Relaxed surfaces of MgSc2WN2O4 (P1)

Miller indices refer to the conventional cell with roughly a = 5.7 Å, b = 5.6 Å, c = 5.7 Å, alpha = 55.9°, beta = 55.3°, gamma = 56.0°. A slab's termination, or an adsorbate's site, needn't be the most stable one. Unless it was free, the lattice is the bulk crystal's, which may come from another functional.

A (112) slab (4 Mg, 8 N, 16 O, 8 Sc and 4 W atoms), relaxed in r2SCAN with the first 18 atoms held:
40
Lattice="5.2718 0 0 0.0759 7.6839 0 0 0 26.0358" pbc="T T F"
O 4.184 2.172 10.981
O 0.71 5.99 11.045
Mg 4.959 0.191 11.322
Sc 5.024 3.968 11.382
W 2.486 5.639 11.737
Sc 2.369 1.768 11.793
O 1.614 3.648 12.133
N 3.069 7.331 12.079
O 3.853 4.73 12.952
N 0.624 1.026 13.084
O 1.493 5.759 13.798
O 3.216 1.893 13.862
Mg 2.268 3.778 14.139
Sc 2.334 7.554 14.199
W 4.992 1.542 14.554
Sc 4.95 5.355 14.61
N 0.302 3.234 14.896
O 4.195 7.235 14.95
N 0.774 1.505 7.522
O 1.779 6.196 8.221
O 3.338 2.431 8.257
Sc 2.324 0.472 8.486
Mg 2.357 4.159 8.682
W 5.086 2.053 8.876
Sc 5.302 5.924 9.072
O 4.259 0.057 9.248
N 0.415 3.809 9.256
O 1.266 1.118 10.141
N 3.382 5.137 10.268
O 1.077 0.633 15.783
N 3.224 4.654 15.869
O 4.078 1.599 16.78
O 0.484 5.476 16.785
Mg 4.695 7.23 16.876
Sc 4.84 3.535 17.111
Sc 2.223 1.3 17.328
W 2.37 5.121 17.385
N 2.761 6.89 17.704
O 1.385 3.078 17.756
O 3.581 4.278 18.498

A (111) slab (6 Mg, 12 N, 24 O, 12 Sc and 6 W atoms), relaxed in r2SCAN with the first 20 atoms held:
60
Lattice="5.2953 0 0 -0.0619 9.0811 0 0 0 28.5344" pbc="T T F"
Sc 2.718 1.42 12.196
Sc 0.04 5.96 12.196
O 0.88 1.212 13.089
O 3.465 3.135 13.114
O 1.119 4.49 13.084
O 3.497 5.752 13.089
O 0.787 7.675 13.114
O 3.736 9.031 13.084
Sc 0.117 2.923 13.878
Sc 2.734 7.464 13.878
W 2.802 4.33 14.631
W 0.124 8.87 14.631
O 4.709 1.396 15.392
N 1.77 3.045 15.407
O 2.03 5.936 15.392
N 4.387 7.585 15.407
N 4.393 4.218 15.468
N 1.714 8.758 15.468
Mg 2.803 1.371 16.338
Mg 0.124 5.912 16.338
Sc 2.537 4.535 7.706
O 3.581 3.082 8.262
O 0.718 4.349 8.286
O 3.39 6.168 8.301
O 0.983 7.448 8.314
O 3.333 8.938 8.304
O 0.757 1.71 8.355
Sc 5.191 9.009 8.898
Sc 2.654 1.52 9.082
Sc 5.241 5.973 9.173
W 2.599 7.419 9.697
W 0.091 2.909 9.786
O 1.689 9.022 10.44
N 4.375 1.515 10.502
N 4.291 7.517 10.481
O 4.57 4.489 10.599
N 1.69 6.153 10.62
N 1.648 2.827 10.668
Mg 2.671 4.49 11.68
Mg -0.018 9.022 11.768
Sc 0.164 2.825 17.045
Sc 2.78 7.363 17.046
O 3.621 0.002 17.836
O 1.225 1.317 17.808
O 3.606 2.654 17.798
O 0.943 4.543 17.837
O 3.842 5.858 17.809
O 0.926 7.195 17.797
Sc 2.868 4.316 18.854
Sc 0.189 8.857 18.853
W 2.92 1.193 19.367
W 0.241 5.734 19.367
O 2.09 2.753 20.054
N 4.572 4.425 20.145
O 4.707 7.294 20.054
N 1.893 8.965 20.144
N 4.5 1.15 20.202
N 1.822 5.691 20.203
Mg 0.258 2.768 20.58
Mg 2.875 7.309 20.581

A (121) slab (4 Mg, 8 N, 16 O, 8 Sc and 4 W atoms), relaxed in r2SCAN with the first 18 atoms held:
40
Lattice="5.2406 0 0 -0.0085 7.8602 0 0 0 25.8688" pbc="T T F"
N 4.195 1.771 10.944
O 0.674 5.677 10.861
Mg 5.12 7.69 11.246
Sc 5.125 3.787 11.335
W 2.566 2.038 11.715
Sc 2.533 6.066 11.719
N 1.869 0.389 11.913
O 3.267 4.199 12.019
O 0.987 3.056 12.878
O 4.147 6.955 12.99
O 3.27 2.02 13.631
N 1.542 5.974 13.714
Mg 2.476 4.032 14.016
Sc 2.481 0.13 14.105
Sc 5.129 2.408 14.489
W 5.154 6.241 14.486
N 4.457 4.592 14.684
O 0.623 0.541 14.789
O 4.259 6.45 7.58
O 3.216 1.547 8.2
N 1.677 5.366 8.167
Sc 2.66 7.383 8.491
Mg 2.654 3.571 8.677
W 0.069 5.69 8.863
Sc 4.986 1.79 8.992
N 4.61 3.97 9.144
O 0.711 7.843 9.205
O 3.586 6.77 10.172
O 1.575 2.747 10.264
O 1.551 3.116 15.647
O 3.623 7.343 15.707
O 0.72 6.225 16.398
Mg 5.171 0.448 16.699
N 4.168 2.421 16.839
Sc 5.114 4.413 17.096
W 2.351 2.48 17.206
Sc 2.495 6.677 17.229
N 1.784 0.816 17.612
O 3.793 5.48 17.953
O 1.513 3.731 18.245

A (100) slab (3 Mg, 6 N, 12 O, 6 Sc and 3 W atoms), relaxed in r2SCAN with the first 10 atoms held:
30
Lattice="5.2953 0 0 -2.5496 4.9495 0 0 0 27.4846" pbc="T T F"
O 1.963 1.01 11.804
Mg 0.057 1.911 12.096
O -1.497 3.336 12.536
W 0.186 4.774 13.129
N 4.326 0.596 13.473
O 0.849 2.981 13.844
Sc 2.796 3.653 14.264
N 1.703 0.204 14.581
Sc 0.102 1.613 15.228
O 3.559 2.411 15.681
O -0.765 2.412 7.628
Mg 2.729 3.131 8.013
O 1.508 4.704 8.147
W -0.1 1.2 8.801
N 1.686 1.739 9.05
O -1.782 4.217 9.546
Sc 0.104 4.895 9.765
N 4.312 1.505 10.322
Sc 2.689 2.886 10.898
O 0.865 3.715 11.332
O 2.082 4.686 16.19
Mg 2.737 0.609 16.384
O 1.226 2.018 16.887
W 2.803 3.495 17.526
N -0.872 4.265 17.917
O 3.519 1.712 18.245
Sc 0.229 2.253 18.577
N 1.705 3.859 18.896
Sc 2.645 0.374 19.418
O 1.054 1.243 20.007
